Relaxed structures from a DFT study of a free-standing (100) film of 2 cation layers cut from polar orthorhombic (Pca21) Hf0.5Zr0.5O2; polar axis c, Hf and Zr in alternate planes, with 2 × (O replaced by 2 F) on each face per 26 Å² cell

They can include metastable forms, forms that only their symmetry keeps from distorting, and reference structures, such as a clean host or a free molecule. Many lattices were held, and may come from another functional. Learned potentials proposed many of the starting structures, and made any amorphous part.

A film (8 F, 2 Hf, 4 O and 2 Zr atoms), relaxed in r2SCAN+rVV10:
16
Lattice="5.0387 0 0 0 5.0614 0 0 0 20.4" pbc="T T F"
F 0.374 3.332 6.993
F 2.644 2.351 7.754
F 2.895 4.892 7.814
F 0.356 0.587 8.338
Zr 1.293 3.695 8.608
Hf 3.596 1.201 9.173
O 4.624 3.038 9.578
O 2.236 2.445 10.245
O 2.234 4.988 10.213
O 4.636 0.512 10.851
Zr 3.6 3.729 11.295
Hf 1.303 1.161 11.824
F 0.38 3.065 12.098
F 2.864 2.34 12.652
F 2.61 4.886 12.702
F 0.335 0.753 13.407
